Relaxed structures: Si0.125Ge0.875/Si0.9375Sn0.0625 on Si(001)

Each layer is strained to the substrate's lattice, and an alloy is one quasirandom cell.

A superlattice of the two layers (Ge41Si53Sn2), relaxed in r2SCAN:
96
Lattice="7.682 0 0 0 7.682 0 0 0 33.9168" pbc="T T T"
Ge 3.843 3.843 0.643
Ge 0 3.849 0.679
Si 0.021 7.675 0.72
Ge 3.821 7.681 0.684
Si 1.908 0 2.109
Ge 1.932 3.842 2.123
Ge 5.752 3.842 2.125
Ge 5.778 7.681 2.119
Ge 1.922 5.792 3.547
Ge 1.948 1.891 3.557
Ge 5.734 1.919 3.586
Ge 5.761 5.762 3.577
Ge 0.006 1.918 5.007
Si 3.835 1.914 5.008
Ge 0.007 5.764 5.024
Ge 3.835 5.767 5.019
Ge 3.84 0.03 6.449
Ge 3.836 3.81 6.445
Ge 0.001 0.009 6.477
Ge 0.005 3.832 6.473
Ge 1.928 0.011 7.922
Ge 5.754 0.011 7.921
Ge 1.925 3.83 7.928
Ge 5.757 3.83 7.927
Ge 1.944 1.917 9.4
Ge 5.739 1.913 9.406
Ge 1.92 5.764 9.367
Ge 5.762 5.769 9.374
Ge 0.005 1.891 10.846
Si 3.837 1.916 10.823
Ge 0.005 5.793 10.846
Ge 3.837 5.764 10.824
Ge 3.839 3.811 12.246
Si 0.027 0.006 12.289
Ge 3.811 0.028 12.263
Ge 0 3.837 12.274
Si 1.901 0.011 13.69
Ge 5.78 0.01 13.679
Ge 1.927 3.831 13.721
Ge 5.753 3.829 13.718
Ge 1.919 5.798 15.122
Ge 5.76 5.774 15.137
Ge 1.939 1.884 15.161
Ge 5.739 1.906 15.176
Si 3.839 1.902 16.599
Ge 7.68 1.909 16.617
Ge 3.839 5.779 16.59
Ge 7.681 5.772 16.599
Si 3.841 0.019 18
Si 3.847 3.821 17.953
Si 7.674 3.845 17.996
Si 7.68 7.677 18.031
Si 1.932 3.843 19.307
Si 5.747 3.842 19.354
Si 1.929 7.679 19.374
Si 5.751 7.679 19.378
Si 5.746 1.926 20.729
Si 1.934 1.953 20.686
Si 1.928 5.726 20.704
Si 5.75 5.755 20.745
Si 0.02 1.946 22.033
Si 3.818 1.945 22.095
Si 0.019 5.733 22.083
Si 3.818 5.734 22.103
Si 0.11 0.028 23.351
Si 3.722 0.001 23.405
Si 0.002 3.806 23.465
Si 3.839 3.837 23.516
Si 1.891 0.029 24.849
Sn 5.779 0.026 24.868
Si 1.897 3.819 24.859
Si 5.786 3.806 24.868
Si 1.806 5.764 26.163
Si 1.916 1.928 26.281
Si 5.887 5.634 26.281
Si 5.759 2.039 26.397
Si 0.023 1.946 27.699
Si 3.814 1.955 27.715
Si 0.035 5.737 27.69
Sn 3.816 5.74 27.698
Si 0.005 0.003 29.039
Si 0.036 3.839 29.095
Si 3.842 0.12 29.151
Si 3.815 3.731 29.221
Si 1.897 0.024 30.458
Si 5.79 0.024 30.453
Si 1.89 3.821 30.534
Si 5.797 3.822 30.484
Si 1.913 5.783 31.831
Si 5.773 5.778 31.818
Si 1.885 1.901 31.874
Si 5.802 1.908 31.86
Si 3.845 1.907 33.174
Si 0.001 5.8 33.211
Si 3.844 5.776 33.168
Si 0.001 1.883 33.259
